Relaxed crystal structures

SrSn3Nb8O24 (C2), relaxed in r2SCAN:
{"group": "C2", "cell": {"a": 17.065, "b": 4.906, "c": 11.198, "beta": 91.26}, "sites": [["Sr", "2a", 0, 0.3034, 0], ["Sn", "2b", 0, 0.2294, 0.5], ["Sn", "4c", 0.0006, 0.7801, 0.2543], ["Nb", "4c", 0.3308, 0.2622, 0.0374], ["Nb", "4c", 0.33, 0.2571, 0.5362], ["Nb", "4c", 0.3296, 0.7425, 0.2859], ["Nb", "4c", 0.3309, 0.7409, 0.7874], ["O", "4c", 0.4263, 0.4045, 0.0801], ["O", "4c", 0.4278, 0.418, 0.5776], ["O", "4c", 0.4265, 0.5801, 0.3302], ["O", "4c", 0.4281, 0.585, 0.8217], ["O", "4c", 0.3624, 0.0292, 0.9152], ["O", "4c", 0.357, 0.0408, 0.4099], ["O", "4c", 0.3593, 0.9483, 0.1589], ["O", "4c", 0.356, 0.9636, 0.6613], ["O", "4c", 0.2188, 0.0548, 0.0534], ["O", "4c", 0.2193, 0.0601, 0.5499], ["O", "4c", 0.2196, 0.9401, 0.3005], ["O", "4c", 0.2193, 0.9391, 0.8025]]}

Sn2Nb2O7 (Cc), relaxed in SCAN:
{"group": "Cc", "cell": {"a": 10.821, "b": 10.542, "c": 7.561, "beta": 134.25}, "sites": [["Sn", "4a", 0, 0.0069, 0], ["Sn", "4a", 0.2445, 0.2718, 0.5277], ["Nb", "4a", 0.0262, 0.4989, 0.0449], ["Nb", "4a", 0.2721, 0.2504, 0.0369], ["O", "4a", 0.0494, 0.4339, 0.3085], ["O", "4a", 0.0515, 0.1867, 0.8221], ["O", "4a", 0.2338, 0.3688, 0.7983], ["O", "4a", 0.2404, 0.38, 0.183], ["O", "4a", 0.3717, 0.1247, 0.3102], ["O", "4a", 0.3744, 0.1284, 0.9553], ["O", "4a", 0.4197, 0.4092, 0.6761]]}

SrSnNb4O12 (P-1), relaxed in r2SCAN:
{"group": "P-1", "cell": {"a": 7.68, "b": 5.675, "c": 11.018, "alpha": 90.7, "beta": 90.35, "gamma": 89.99}, "sites": [["Sn", "2i", 0.2493, 0.9757, 0.0398], ["Sr", "2i", 0.2501, 0.4655, 0.5394], ["Nb", "2i", 0.0131, 0.5175, 0.147], ["Nb", "2i", 0.0117, 0.9778, 0.6439], ["Nb", "2i", 0.4766, 0.0333, 0.3577], ["Nb", "2i", 0.4741, 0.4679, 0.8552], ["O", "2i", 0.0491, 0.7123, 0.9778], ["O", "2i", 0.0345, 0.7829, 0.4746], ["O", "2i", 0.0481, 0.6471, 0.7111], ["O", "2i", 0.0524, 0.8532, 0.2127], ["O", "2i", 0.2481, 0.1384, 0.3724], ["O", "2i", 0.2479, 0.3651, 0.8617], ["O", "2i", 0.251, 0.0375, 0.647], ["O", "2i", 0.25, 0.4646, 0.1501], ["O", "2i", 0.4503, 0.6496, 0.7131], ["O", "2i", 0.4455, 0.8514, 0.2134], ["O", "2i", 0.4506, 0.7119, 0.98], ["O", "2i", 0.4658, 0.7826, 0.4745]]}

Sr3SnNb8O24 (P1), relaxed in r2SCAN:
{"group": "P1", "cell": {"a": 7.69, "b": 5.635, "c": 11.037, "alpha": 90.26, "beta": 90.31, "gamma": 90}, "sites": [["Sn", "1a", 0.2483, 0.9802, 0.0395], ["Sr", "1a", 0.7493, 0.9652, 0.9635], ["Sr", "1a", 0.2503, 0.465, 0.5401], ["Sr", "1a", 0.7501, 0.5352, 0.4616], ["Nb", "1a", 0.0095, 0.5205, 0.1449], ["Nb", "1a", 0.0116, 0.9757, 0.6437], ["Nb", "1a", 0.477, 0.033, 0.3577], ["Nb", "1a", 0.4749, 0.4637, 0.8566], ["Nb", "1a", 0.9855, 0.4746, 0.8542], ["Nb", "1a", 0.9889, 0.025, 0.3558], ["Nb", "1a", 0.523, 0.9664, 0.643], ["Nb", "1a", 0.5223, 0.5292, 0.1439], ["O", "1a", 0.0404, 0.7228, 0.9751], ["O", "1a", 0.0349, 0.7828, 0.4744], ["O", "1a", 0.0466, 0.6417, 0.7116], ["O", "1a", 0.0477, 0.8631, 0.211], ["O", "1a", 0.2485, 0.1414, 0.3715], ["O", "1a", 0.2473, 0.3686, 0.8656], ["O", "1a", 0.2508, 0.0348, 0.6474], ["O", "1a", 0.2507, 0.4837, 0.1486], ["O", "1a", 0.4514, 0.6452, 0.713], ["O", "1a", 0.4497, 0.8586, 0.2126], ["O", "1a", 0.4591, 0.7231, 0.9761], ["O", "1a", 0.4658, 0.7815, 0.4745], ["O", "1a", 0.9598, 0.2898, 0.0236], ["O", "1a", 0.9664, 0.2185, 0.5258], ["O", "1a", 0.9507, 0.3596, 0.2885], ["O", "1a", 0.9481, 0.1452, 0.7866], ["O", "1a", 0.7519, 0.8611, 0.6281], ["O", "1a", 0.7509, 0.6442, 0.1305], ["O", "1a", 0.7493, 0.9662, 0.3543], ["O", "1a", 0.7496, 0.548, 0.8541], ["O", "1a", 0.5518, 0.3555, 0.2873], ["O", "1a", 0.5533, 0.1472, 0.7865], ["O", "1a", 0.5394, 0.2894, 0.0229], ["O", "1a", 0.5334, 0.2184, 0.5259]]}

Sr3SnNb8O24 (P-1), relaxed in r2SCAN:
{"group": "P-1", "cell": {"a": 7.695, "b": 11.264, "c": 11.038, "alpha": 90.3, "beta": 90.31, "gamma": 90}, "sites": [["Sn", "2i", 0.2487, 0.9896, 0.0374], ["Sr", "2i", 0.2502, 0.5175, 0.0393], ["Sr", "2i", 0.2502, 0.2325, 0.5389], ["Sr", "2i", 0.2498, 0.7325, 0.5396], ["Nb", "2i", 0.0137, 0.2632, 0.1441], ["Nb", "2i", 0.0112, 0.759, 0.1468], ["Nb", "2i", 0.0124, 0.4881, 0.6435], ["Nb", "2i", 0.0107, 0.9877, 0.6445], ["Nb", "2i", 0.4768, 0.0161, 0.3569], ["Nb", "2i", 0.4767, 0.5171, 0.3579], ["Nb", "2i", 0.4746, 0.2352, 0.8561], ["Nb", "2i", 0.4764, 0.7318, 0.8568], ["O", "2i", 0.0482, 0.8564, 0.9777], ["O", "2i", 0.0342, 0.3598, 0.974], ["O", "2i", 0.0344, 0.3907, 0.4741], ["O", "2i", 0.0339, 0.8913, 0.4746], ["O", "2i", 0.0497, 0.321, 0.7094], ["O", "2i", 0.0466, 0.8205, 0.7138], ["O", "2i", 0.0529, 0.9282, 0.2126], ["O", "2i", 0.0473, 0.43, 0.2121], ["O", "2i", 0.249, 0.0704, 0.3716], ["O", "2i", 0.2478, 0.5696, 0.3719], ["O", "2i", 0.2472, 0.1839, 0.8659], ["O", "2i", 0.2492, 0.6773, 0.8691], ["O", "2i", 0.2504, 0.0166, 0.6474], ["O", "2i", 0.2512, 0.5181, 0.6457], ["O", "2i", 0.2511, 0.2382, 0.1442], ["O", "2i", 0.2498, 0.7281, 0.1509], ["O", "2i", 0.4491, 0.3227, 0.7112], ["O", "2i", 0.4499, 0.8225, 0.7149], ["O", "2i", 0.4455, 0.9259, 0.2135], ["O", "2i", 0.4498, 0.4289, 0.213], ["O", "2i", 0.452, 0.8564, 0.9792], ["O", "2i", 0.466, 0.36, 0.9745], ["O", "2i", 0.4664, 0.3905, 0.4742], ["O", "2i", 0.4662, 0.8909, 0.4745]]}

Sr3SnNb8O24 (C2), relaxed in r2SCAN:
{"group": "C2", "cell": {"a": 16.632, "b": 4.971, "c": 11.273, "beta": 90.27}, "sites": [["Sr", "2a", 0, 0.305, 0], ["Sn", "2b", 0, 0.2515, 0.5], ["Sr", "4c", -0.0025, 0.7372, 0.2621], ["Nb", "4c", 0.3318, 0.2868, 0.0316], ["Nb", "4c", 0.3302, 0.2855, 0.5305], ["Nb", "4c", 0.3298, 0.772, 0.2804], ["Nb", "4c", 0.3325, 0.7701, 0.7819], ["O", "4c", 0.4277, 0.4216, 0.0765], ["O", "4c", 0.4274, 0.4493, 0.5704], ["O", "4c", 0.426, 0.6355, 0.3319], ["O", "4c", 0.4295, 0.6306, 0.8188], ["O", "4c", 0.3679, 0.0684, 0.9079], ["O", "4c", 0.3611, 0.0904, 0.4008], ["O", "4c", 0.3686, 0.9776, 0.1557], ["O", "4c", 0.3635, 1.0019, 0.6589], ["O", "4c", 0.2193, 0.0809, 0.057], ["O", "4c", 0.2202, 0.0914, 0.5528], ["O", "4c", 0.2199, 0.9767, 0.3039], ["O", "4c", 0.2192, 0.9749, 0.8064]]}

Sr3SnNb8O24 (P-1), relaxed in r2SCAN:
{"group": "P-1", "cell": {"a": 15.392, "b": 5.627, "c": 11.039, "alpha": 90.24, "beta": 90.32, "gamma": 89.97}, "sites": [["Sn", "2i", 0.8733, 0.9833, 0.0372], ["Sr", "2i", 0.3745, 0.0369, 0.0384], ["Sr", "2i", 0.8751, 0.464, 0.5397], ["Sr", "2i", 0.3752, 0.4659, 0.5391], ["Nb", "2i", 0.7566, 0.5163, 0.1448], ["Nb", "2i", 0.2559, 0.5304, 0.1461], ["Nb", "2i", 0.7559, 0.9731, 0.6426], ["Nb", "2i", 0.2558, 0.9772, 0.645], ["Nb", "2i", 0.988, 0.034, 0.3575], ["Nb", "2i", 0.4885, 0.0326, 0.3571], ["Nb", "2i", 0.9877, 0.4666, 0.8562], ["Nb", "2i", 0.488, 0.4672, 0.8572], ["O", "2i", 0.771, 0.7191, 0.9751], ["O", "2i", 0.2688, 0.7156, 0.9765], ["O", "2i", 0.767, 0.7802, 0.4739], ["O", "2i", 0.2672, 0.7838, 0.4749], ["O", "2i", 0.7734, 0.6384, 0.7116], ["O", "2i", 0.275, 0.6431, 0.7116], ["O", "2i", 0.7746, 0.8591, 0.2107], ["O", "2i", 0.2754, 0.8596, 0.2136], ["O", "2i", 0.8737, 0.1392, 0.3719], ["O", "2i", 0.3744, 0.1415, 0.3716], ["O", "2i", 0.8741, 0.3617, 0.8649], ["O", "2i", 0.3741, 0.3602, 0.8707], ["O", "2i", 0.8752, 0.033, 0.6461], ["O", "2i", 0.3755, 0.0364, 0.6469], ["O", "2i", 0.8755, 0.4707, 0.1496], ["O", "2i", 0.3746, 0.4615, 0.1458], ["O", "2i", 0.975, 0.646, 0.7129], ["O", "2i", 0.4746, 0.6442, 0.7134], ["O", "2i", 0.9741, 0.8545, 0.2137], ["O", "2i", 0.4738, 0.8554, 0.2131], ["O", "2i", 0.9759, 0.7141, 0.9784], ["O", "2i", 0.4831, 0.7188, 0.9751], ["O", "2i", 0.9834, 0.7813, 0.4746], ["O", "2i", 0.4829, 0.7814, 0.4743]]}

SrSn3Nb8O24 (P1), relaxed in r2SCAN:
{"group": "P1", "cell": {"a": 8.893, "b": 7.438, "c": 7.443, "alpha": 82.43, "beta": 101.17, "gamma": 80.16}, "sites": [["Sr", "1a", -0.0015, 0.2892, 0.9631], ["Sn", "1a", -0.0028, 0.7322, 0.5114], ["Sn", "1a", 0.0096, 0.7806, 1.0043], ["Sn", "1a", -0.0093, 0.2507, 0.4643], ["Nb", "1a", 0.6602, 0.1262, 0.1958], ["Nb", "1a", 0.6592, 0.6287, 0.6939], ["Nb", "1a", 0.3377, 0.8775, 0.8], ["Nb", "1a", 0.3394, 0.374, 0.3031], ["Nb", "1a", 0.6614, 0.117, 0.7075], ["Nb", "1a", 0.6604, 0.6176, 0.2], ["Nb", "1a", 0.3397, 0.8849, 0.2915], ["Nb", "1a", 0.3401, 0.3843, 0.7933], ["O", "1a", 0.8489, 0.2029, 0.2071], ["O", "1a", 0.8585, 0.6834, 0.7094], ["O", "1a", 0.1469, 0.8028, 0.7962], ["O", "1a", 0.1438, 0.3111, 0.2916], ["O", "1a", 0.8567, 0.0304, 0.8673], ["O", "1a", 0.8535, 0.5292, 0.3739], ["O", "1a", 0.1503, 0.9689, 0.1228], ["O", "1a", 0.1427, 0.4697, 0.6343], ["O", "1a", 0.7157, 0.8762, 0.1919], ["O", "1a", 0.7199, 0.3754, 0.7015], ["O", "1a", 0.2809, 0.1246, 0.809], ["O", "1a", 0.2882, 0.6237, 0.3059], ["O", "1a", 0.711, 0.0881, 0.4831], ["O", "1a", 0.7213, 0.5786, 0.9849], ["O", "1a", 0.2879, 0.9147, 0.5169], ["O", "1a", 0.2765, 0.4095, 0.0128], ["O", "1a", 0.4381, 0.0987, 0.2554], ["O", "1a", 0.439, 0.5958, 0.7578], ["O", "1a", 0.5652, 0.9008, 0.7469], ["O", "1a", 0.5583, 0.4061, 0.2389], ["O", "1a", 0.4371, 0.2879, 0.5662], ["O", "1a", 0.4407, 0.7874, 0.0646], ["O", "1a", 0.5636, 0.7127, 0.4347], ["O", "1a", 0.56, 0.2122, 0.9322]]}

SrSn3Nb8O24 (P1), relaxed in r2SCAN:
{"group": "P1", "cell": {"a": 8.887, "b": 9.816, "c": 5.598, "alpha": 90.08, "beta": 91.21, "gamma": 73.94}, "sites": [["Sr", "1a", -0.0059, 0.1513, 0.254], ["Sn", "1a", 0.0046, 0.6136, 0.2563], ["Sn", "1a", -0.0041, 0.8892, 0.7516], ["Sn", "1a", 0.005, 0.3916, 0.7542], ["Nb", "1a", 0.6595, 0.9647, 0.3265], ["Nb", "1a", 0.6602, 0.4651, 0.3238], ["Nb", "1a", 0.3361, 0.0336, 0.6775], ["Nb", "1a", 0.3427, 0.5386, 0.6769], ["Nb", "1a", 0.6617, 0.7069, 0.8286], ["Nb", "1a", 0.659, 0.2054, 0.8192], ["Nb", "1a", 0.3426, 0.2917, 0.1769], ["Nb", "1a", 0.3349, 0.7983, 0.1765], ["O", "1a", 0.8449, 0.9957, 0.4174], ["O", "1a", 0.8615, 0.4871, 0.3997], ["O", "1a", 0.1418, 0.0072, 0.6045], ["O", "1a", 0.1473, 0.5037, 0.5923], ["O", "1a", 0.8571, 0.578, 0.9015], ["O", "1a", 0.8496, 0.0775, 0.903], ["O", "1a", 0.1435, 0.421, 0.0935], ["O", "1a", 0.1478, 0.9201, 0.0918], ["O", "1a", 0.7132, 0.8408, 0.0707], ["O", "1a", 0.7224, 0.3355, 0.0795], ["O", "1a", 0.2804, 0.1609, 0.9267], ["O", "1a", 0.2883, 0.6548, 0.9328], ["O", "1a", 0.7087, 0.7997, 0.57], ["O", "1a", 0.7208, 0.2978, 0.5696], ["O", "1a", 0.2723, 0.199, 0.419], ["O", "1a", 0.2861, 0.6965, 0.4302], ["O", "1a", 0.4337, 0.9223, 0.3567], ["O", "1a", 0.441, 0.4167, 0.3518], ["O", "1a", 0.5554, 0.083, 0.645], ["O", "1a", 0.5647, 0.5764, 0.649], ["O", "1a", 0.4356, 0.8601, 0.8542], ["O", "1a", 0.4402, 0.361, 0.8528], ["O", "1a", 0.5572, 0.1402, 0.1461], ["O", "1a", 0.5654, 0.6365, 0.1485]]}
